Relaxed structures from a DFT study of Si substituting for Ru at the coincidence interface of RuAl(110) with Ta-terminated WC-type TaN(0001)

They can include metastable forms and reference structures, such as a clean host or a free molecule. Learned potentials proposed many of the starting structures, and made any amorphous part.

A slab (Al72N60Ru71SiTa80), relaxed in r2SCAN with the first 64 atoms held:
284
Lattice="5.9655 8.4365 0 -11.931 8.4365 0 0 0 34.61" pbc="T T F"
N -7.121 5.087 13.635
N -4.138 9.305 13.635
N 0.288 2.91 13.717
N -2.124 4.574 13.695
N 0.577 5.854 13.723
N -4.454 6.329 13.667
N -9.497 6.762 13.686
N 3.271 7.128 13.717
N -1.829 7.568 13.686
N -6.803 8.029 13.68
N 0.858 8.792 13.695
N -9.223 9.69 13.701
N 3.56 10.072 13.723
N -1.472 10.547 13.667
N -6.514 10.981 13.686
N 1.154 11.786 13.686
N -3.82 12.247 13.68
N -8.938 12.615 13.714
N -6.24 13.908 13.701
N -5.955 16.833 13.714
Ta -5.48 4.962 15.148
Ta -7.744 6.663 15.117
Ta -5.074 7.925 15.134
Ta -2.498 9.18 15.148
Ta -4.761 10.881 15.117
Ta -2.091 12.143 15.134
Ta -0.699 1.495 15.214
Ta -3.192 3.158 15.166
Ta -0.463 4.375 15.161
Ta 2.284 5.713 15.214
Ta -2.798 6.119 15.161
Ta -0.21 7.376 15.166
Ta -10.173 8.265 15.16
Ta 2.52 8.593 15.161
Ta -7.499 9.578 15.185
Ta 0.185 10.337 15.161
Ta -9.926 11.238 15.174
Ta -7.19 12.484 15.16
Ta -4.517 13.796 15.185
Ta -6.944 15.456 15.174
Ru -2.602 7.623 17.318
Ru 0.381 11.841 17.318
Ru 0.407 3.446 17.375
Ru -8.766 7.546 17.354
Ru -5.931 7.513 17.41
Ru 3.39 7.664 17.375
Ru -2.948 11.731 17.41
Ru -5.783 11.764 17.354
Ru -8.652 11.877 17.371
Ru -5.669 16.095 17.371
Ru -2.416 3.528 17.461
Ru 0.566 7.746 17.461
Al -7.264 5.331 17.554
Al -4.137 5.532 17.618
Al -1.043 5.674 17.604
Al -4.282 9.549 17.554
Al -10.13 9.738 17.606
Al -1.155 9.75 17.618
Al 1.939 9.892 17.604
Al -7.148 13.956 17.606
Al -1.139 1.342 17.839
Al 1.844 5.56 17.839
Al -7.227 9.692 17.823
Al -4.244 13.91 17.823
Ta -0.691 1.522 6.522
Ta -3.074 3.207 6.514
Ta -0.391 4.473 6.52
Ta -5.459 4.899 6.502
Ta 2.291 5.741 6.522
Ta -2.775 6.161 6.507
Ta -7.848 6.593 6.502
Ta -0.091 7.425 6.514
Ta -5.162 7.855 6.5
Ta -10.237 8.279 6.515
Ta 2.591 8.691 6.52
Ta -2.476 9.117 6.502
Ta -7.552 9.546 6.509
Ta 0.208 10.379 6.507
Ta -4.865 10.811 6.502
Ta -9.939 11.228 6.52
Ta -2.179 12.074 6.5
Ta -7.254 12.497 6.515
Ta -4.569 13.764 6.509
Ta -6.956 15.446 6.52
N 0.303 2.928 7.991
N -2.081 4.614 7.983
N 0.602 5.879 7.989
N -4.464 6.308 7.97
N 3.286 7.146 7.991
N -1.781 7.57 7.975
N -6.851 8.002 7.971
N 0.902 8.832 7.983
N -4.166 9.265 7.968
N -9.24 9.685 7.984
N 3.585 10.097 7.989
N -1.481 10.527 7.97
N -6.555 10.953 7.977
N 1.202 11.788 7.975
N -3.868 12.22 7.971
N -8.944 12.634 7.989
N -1.183 13.483 7.968
N -6.258 13.903 7.984
N -3.572 15.171 7.977
N -5.961 16.852 7.989
Ta -0.691 1.524 9.401
Ta -3.075 3.209 9.39
Ta -0.392 4.474 9.397
Ta -5.456 4.905 9.374
Ta 2.292 5.742 9.401
Ta -2.774 6.166 9.381
Ta -7.841 6.6 9.374
Ta -0.092 7.428 9.39
Ta -5.157 7.863 9.372
Ta -10.232 8.282 9.391
Ta 2.59 8.692 9.397
Ta -2.473 9.124 9.374
Ta -7.545 9.551 9.384
Ta 0.209 10.384 9.381
Ta -4.859 10.818 9.374
Ta -9.936 11.23 9.397
Ta -2.174 12.081 9.372
Ta -7.249 12.5 9.391
Ta -4.562 13.769 9.384
Ta -6.953 15.448 9.397
N 0.299 2.922 10.847
N -2.087 4.61 10.834
N -7.142 5.055 10.811
N 0.6 5.873 10.843
N -4.462 6.313 10.817
N 3.282 7.14 10.847
N -1.784 7.57 10.825
N -6.844 8.014 10.819
N 0.896 8.828 10.835
N -4.16 9.273 10.811
N -9.232 9.688 10.838
N 3.583 10.091 10.844
N -1.479 10.532 10.817
N -6.551 10.957 10.827
N 1.199 11.788 10.825
N -3.861 12.232 10.819
N -8.943 12.635 10.845
N -6.249 13.906 10.838
N -3.568 15.175 10.827
N -5.96 16.853 10.845
Ta -7.831 6.614 12.25
Ta -4.848 10.832 12.25
Ta -0.7 1.511 12.303
Ta -3.09 3.194 12.278
Ta -0.406 4.463 12.286
Ta -5.453 4.913 12.256
Ta 2.282 5.729 12.303
Ta -2.781 6.159 12.267
Ta -0.107 7.413 12.278
Ta -5.145 7.876 12.25
Ta -10.227 8.287 12.277
Ta 2.577 8.681 12.286
Ta -2.47 9.131 12.256
Ta -7.533 9.563 12.28
Ta 0.201 10.377 12.267
Ta -9.938 11.224 12.286
Ta -2.162 12.094 12.25
Ta -7.244 12.506 12.277
Ta -4.55 13.781 12.28
Ta -6.955 15.442 12.286
Al -4.137 3.449 19.608
Ru -5.681 5.506 19.607
Ru -2.642 5.544 19.632
Al -4.176 7.596 19.598
Al -1.156 7.669 19.608
Ru -2.698 9.726 19.604
Ru 0.341 9.763 19.634
Al -1.194 11.813 19.601
Ru 0.362 1.297 19.727
Al -1.113 3.427 19.713
Al 1.818 3.438 19.679
Ru 3.348 5.516 19.732
Ru 0.318 5.555 19.703
Al -10.144 7.585 19.673
Al -7.215 7.597 19.697
Al 1.871 7.647 19.715
Al 4.8 7.659 19.682
Ru -8.697 9.726 19.716
Ru -5.662 9.684 19.663
Ru 3.3 9.771 19.7
Al -7.16 11.802 19.674
Al -4.231 11.816 19.7
Ru -5.716 13.945 19.723
Ru -2.681 13.901 19.667
Al -4.16 5.519 21.74
Ru -2.669 7.635 21.734
Al -1.181 9.739 21.741
Ru 0.316 11.848 21.736
Al -1.164 1.306 21.811
Ru -2.672 3.41 21.765
Ru 0.326 3.42 21.8
Al -7.156 5.5 21.768
Al -1.191 5.525 21.794
Al 1.83 5.528 21.807
Ru -8.651 7.607 21.794
Ru -5.656 7.611 21.758
Ru 0.309 7.633 21.766
Ru 3.309 7.639 21.806
Al -7.148 9.716 21.794
Al -4.162 9.722 21.772
Al 1.795 9.743 21.797
Ru -8.636 11.834 21.799
Ru -5.669 11.829 21.795
Ru -2.675 11.828 21.765
Al -4.166 13.933 21.811
Ru -5.652 16.047 21.8
Al -10.137 9.728 21.852
Al -7.153 13.949 21.871
Ru 0.3 1.289 23.93
Al -4.163 3.405 23.866
Al -1.185 3.411 23.887
Al 1.801 3.395 23.911
Ru -5.672 5.514 23.858
Ru -2.68 5.516 23.88
Ru 0.335 5.518 23.881
Al -10.128 7.618 23.909
Al -7.137 7.623 23.886
Al -4.157 7.623 23.86
Al -1.192 7.622 23.865
Al 1.798 7.635 23.891
Al 4.785 7.617 23.915
Ru -8.63 9.725 23.916
Ru -5.649 9.732 23.899
Ru -2.669 9.733 23.88
Ru 0.301 9.734 23.887
Ru 3.297 9.736 23.905
Al -7.152 11.839 23.909
Al -4.156 11.837 23.89
Al -1.174 11.838 23.865
Ru -5.648 13.943 23.947
Ru -2.664 13.947 23.925
Ru 3.28 5.512 23.957
Al -4.218 5.515 25.882
Al -1.133 5.512 25.887
Al -1.202 1.276 26.028
Ru 0.287 3.384 26.002
Ru -2.671 3.457 26.041
Al -7.092 5.519 26.043
Ru -8.617 7.617 25.994
Ru -5.632 7.638 25.984
Ru -2.679 7.576 26.026
Ru 0.285 7.629 25.979
Ru 3.273 7.609 25.999
Al -10.122 9.722 26.014
Al -7.144 9.736 26.003
Al -4.147 9.747 26.003
Al -1.19 9.737 25.989
Al 1.805 9.725 25.994
Ru -8.652 11.839 26.005
Ru -5.653 11.843 25.994
Ru -2.653 11.85 25.98
Ru 0.33 11.835 25.97
Ru -5.651 16.051 26.004
Al 1.742 5.503 26.067
Al -7.158 13.946 26.065
Al -4.143 13.948 26.055
Si -2.677 5.506 28.014
Ru 0.345 1.225 28.107
Al -1.171 3.227 28.094
Al -4.172 3.285 28.07
Al 1.746 3.419 28.089
Ru -5.371 5.529 28.119
Ru 0.018 5.491 28.13
Ru 3.223 5.511 28.132
Al -10.084 7.579 28.083
Al -7.086 7.597 28.077
Al 1.706 7.552 28.088
Al 4.779 7.578 28.096
Al -1.187 7.729 28.069
Al -4.175 7.786 28.08
Ru 3.258 9.641 28.109
Ru -8.63 9.726 28.097
Ru 0.304 9.727 28.089
Ru -5.684 9.79 28.093
Ru -2.644 9.813 28.094
Al -7.179 11.879 28.084
Al -4.154 11.875 28.082
Al -1.092 11.903 28.077
Ru -5.649 13.945 28.132
Ru -2.599 13.943 28.118

A slab (Al72N60Ru71SiTa80), relaxed in r2SCAN with the first 64 atoms held:
284
Lattice="5.9655 8.4365 0 -11.931 8.4365 0 0 0 34.61" pbc="T T F"
N -7.121 5.087 13.635
N -4.138 9.305 13.635
N 0.288 2.91 13.717
N -2.124 4.574 13.695
N 0.577 5.854 13.723
N -4.454 6.329 13.667
N -9.497 6.762 13.686
N 3.271 7.128 13.717
N -1.829 7.568 13.686
N -6.803 8.029 13.68
N 0.858 8.792 13.695
N -9.223 9.69 13.701
N 3.56 10.072 13.723
N -1.472 10.547 13.667
N -6.514 10.981 13.686
N 1.154 11.786 13.686
N -3.82 12.247 13.68
N -8.938 12.615 13.714
N -6.24 13.908 13.701
N -5.955 16.833 13.714
Ta -5.48 4.962 15.148
Ta -7.744 6.663 15.117
Ta -5.074 7.925 15.134
Ta -2.498 9.18 15.148
Ta -4.761 10.881 15.117
Ta -2.091 12.143 15.134
Ta -0.699 1.495 15.214
Ta -3.192 3.158 15.166
Ta -0.463 4.375 15.161
Ta 2.284 5.713 15.214
Ta -2.798 6.119 15.161
Ta -0.21 7.376 15.166
Ta -10.173 8.265 15.16
Ta 2.52 8.593 15.161
Ta -7.499 9.578 15.185
Ta 0.185 10.337 15.161
Ta -9.926 11.238 15.174
Ta -7.19 12.484 15.16
Ta -4.517 13.796 15.185
Ta -6.944 15.456 15.174
Ru -2.602 7.623 17.318
Ru 0.381 11.841 17.318
Ru 0.407 3.446 17.375
Ru -8.766 7.546 17.354
Ru -5.931 7.513 17.41
Ru 3.39 7.664 17.375
Ru -2.948 11.731 17.41
Ru -5.783 11.764 17.354
Ru -8.652 11.877 17.371
Ru -5.669 16.095 17.371
Ru -2.416 3.528 17.461
Ru 0.566 7.746 17.461
Al -7.264 5.331 17.554
Al -4.137 5.532 17.618
Al -1.043 5.674 17.604
Al -4.282 9.549 17.554
Al -10.13 9.738 17.606
Al -1.155 9.75 17.618
Al 1.939 9.892 17.604
Al -7.148 13.956 17.606
Al -1.139 1.342 17.839
Al 1.844 5.56 17.839
Al -7.227 9.692 17.823
Al -4.244 13.91 17.823
Ta -0.691 1.522 6.522
Ta -3.074 3.207 6.514
Ta -0.391 4.473 6.52
Ta -5.459 4.899 6.502
Ta 2.291 5.741 6.522
Ta -2.775 6.161 6.507
Ta -7.848 6.593 6.502
Ta -0.091 7.425 6.514
Ta -5.162 7.855 6.5
Ta -10.237 8.279 6.515
Ta 2.591 8.691 6.52
Ta -2.476 9.117 6.502
Ta -7.552 9.546 6.509
Ta 0.208 10.379 6.507
Ta -4.865 10.811 6.502
Ta -9.939 11.228 6.52
Ta -2.179 12.074 6.5
Ta -7.254 12.497 6.515
Ta -4.569 13.764 6.509
Ta -6.956 15.446 6.52
N 0.303 2.928 7.991
N -2.081 4.614 7.983
N 0.602 5.879 7.989
N -4.464 6.308 7.97
N 3.286 7.146 7.991
N -1.781 7.57 7.975
N -6.851 8.002 7.971
N 0.902 8.832 7.983
N -4.166 9.265 7.968
N -9.24 9.685 7.984
N 3.585 10.097 7.989
N -1.481 10.527 7.97
N -6.555 10.953 7.977
N 1.202 11.788 7.976
N -3.868 12.22 7.971
N -8.943 12.634 7.989
N -1.183 13.483 7.968
N -6.258 13.903 7.984
N -3.572 15.171 7.977
N -5.961 16.852 7.989
Ta -0.691 1.524 9.401
Ta -3.075 3.209 9.39
Ta -0.392 4.474 9.397
Ta -5.456 4.905 9.374
Ta 2.292 5.742 9.401
Ta -2.774 6.166 9.381
Ta -7.841 6.6 9.374
Ta -0.092 7.428 9.39
Ta -5.157 7.863 9.372
Ta -10.232 8.282 9.391
Ta 2.591 8.692 9.397
Ta -2.473 9.124 9.374
Ta -7.545 9.551 9.384
Ta 0.209 10.384 9.381
Ta -4.859 10.818 9.374
Ta -9.936 11.23 9.397
Ta -2.174 12.081 9.372
Ta -7.249 12.5 9.391
Ta -4.562 13.769 9.384
Ta -6.953 15.448 9.397
N 0.299 2.922 10.847
N -2.086 4.609 10.835
N -7.142 5.055 10.811
N 0.6 5.873 10.844
N -4.462 6.313 10.817
N 3.282 7.14 10.847
N -1.784 7.57 10.825
N -6.844 8.014 10.819
N 0.896 8.828 10.835
N -4.16 9.273 10.811
N -9.232 9.688 10.838
N 3.583 10.091 10.844
N -1.479 10.532 10.817
N -6.551 10.957 10.827
N 1.199 11.788 10.825
N -3.861 12.232 10.819
N -8.943 12.635 10.845
N -6.249 13.906 10.838
N -3.568 15.175 10.828
N -5.96 16.853 10.845
Ta -7.831 6.614 12.25
Ta -4.848 10.832 12.25
Ta -0.7 1.511 12.303
Ta -3.09 3.194 12.278
Ta -0.406 4.463 12.286
Ta -5.453 4.913 12.256
Ta 2.282 5.729 12.303
Ta -2.782 6.158 12.267
Ta -0.107 7.413 12.278
Ta -5.145 7.876 12.25
Ta -10.227 8.287 12.277
Ta 2.577 8.681 12.286
Ta -2.47 9.131 12.256
Ta -7.533 9.563 12.28
Ta 0.201 10.377 12.267
Ta -9.938 11.224 12.286
Ta -2.163 12.094 12.25
Ta -7.244 12.505 12.277
Ta -4.55 13.781 12.28
Ta -6.955 15.442 12.286
Al -4.133 3.449 19.612
Ru -5.679 5.505 19.606
Ru -2.642 5.545 19.635
Al -4.177 7.596 19.601
Al -1.153 7.67 19.609
Ru -2.696 9.726 19.605
Ru 0.34 9.766 19.636
Al -1.198 11.816 19.603
Ru 0.362 1.3 19.73
Al -1.123 3.429 19.707
Al 1.821 3.442 19.68
Ru 3.345 5.518 19.729
Ru 0.317 5.555 19.703
Al -10.142 7.588 19.677
Al -7.214 7.602 19.702
Al 1.87 7.646 19.718
Al 4.798 7.658 19.686
Ru -8.698 9.729 19.714
Ru -5.66 9.689 19.664
Ru 3.3 9.767 19.705
Al -7.165 11.805 19.671
Al -4.22 11.819 19.688
Ru -5.716 13.947 19.716
Ru -2.678 13.912 19.667
Al -4.164 5.521 21.741
Ru -2.667 7.631 21.737
Al -1.183 9.741 21.741
Ru 0.315 11.849 21.737
Al -1.17 1.305 21.812
Ru -2.672 3.418 21.778
Ru 0.309 3.422 21.782
Al -7.144 5.507 21.774
Al -1.189 5.53 21.796
Al 1.821 5.524 21.819
Ru -8.646 7.617 21.798
Ru -5.654 7.614 21.761
Ru 0.31 7.638 21.771
Ru 3.305 7.633 21.813
Al -7.154 9.726 21.796
Al -4.156 9.721 21.772
Al 1.799 9.744 21.797
Ru -8.636 11.839 21.805
Ru -5.649 11.83 21.768
Ru -2.673 11.835 21.769
Al -4.165 13.945 21.791
Ru -5.653 16.057 21.797
Al -10.126 9.736 21.858
Al -7.154 13.948 21.859
Ru 0.308 1.304 23.923
Al -4.172 3.406 23.871
Al -1.165 3.413 23.911
Al 1.759 3.407 23.858
Ru -5.646 5.52 23.879
Ru -2.681 5.514 23.889
Ru 0.311 5.522 23.901
Al -10.129 7.63 23.912
Al -7.142 7.626 23.887
Al -4.152 7.63 23.86
Al -1.191 7.625 23.867
Al 1.799 7.627 23.897
Al 4.79 7.62 23.918
Ru -5.653 9.731 23.89
Ru -2.665 9.742 23.883
Ru 0.3 9.736 23.886
Ru 3.296 9.742 23.903
Al -7.096 11.842 23.851
Al -4.179 11.841 23.904
Al -1.17 11.849 23.865
Ru -5.646 13.948 23.916
Ru -2.671 13.947 23.892
Ru 3.289 5.472 23.974
Ru -8.628 9.774 23.959
Al -1.198 1.296 26.014
Ru -2.678 3.406 25.981
Ru 0.386 3.407 26.037
Al -7.152 5.516 25.979
Al -4.155 5.499 25.995
Al -1.181 5.513 25.991
Al 1.687 5.602 25.997
Ru -5.625 7.585 25.983
Ru -2.673 7.627 25.972
Ru 3.281 7.595 26.007
Ru -8.622 7.658 26.002
Ru 0.281 7.671 25.99
Al -10.21 9.672 26.002
Al -7.033 9.652 25.985
Al -4.163 9.743 25.984
Al 1.811 9.738 25.987
Al -1.193 9.755 25.994
Ru -5.732 11.847 26.034
Ru -2.666 11.849 25.974
Ru 0.31 11.845 25.974
Al -7.051 14.025 26.006
Al -4.145 13.958 26.006
Ru -5.65 16.066 26.022
Si -8.629 11.851 26.2
Ru 3.278 5.121 27.9
Ru -8.614 10.139 27.896
Ru 0.219 1.236 28.122
Al -4.179 3.427 28.062
Al -1.24 3.377 28.078
Ru -5.691 5.543 28.078
Ru -2.676 5.519 28.089
Ru 0.229 5.52 28.119
Al 1.815 7.512 28.072
Al 4.706 7.512 28.094
Al -4.145 7.606 28.08
Al -1.203 7.646 28.083
Al -10.043 7.746 28.093
Al -7.156 7.745 28.066
Ru -5.57 9.735 28.111
Ru -2.672 9.734 28.086
Ru 0.343 9.71 28.08
Ru 3.249 9.691 28.108
Al -1.167 11.824 28.059
Al -4.102 11.879 28.073
Ru -5.554 14.02 28.122
Ru -2.622 14.001 28.101
Al 1.503 3.377 28.399
Al -6.839 11.882 28.404
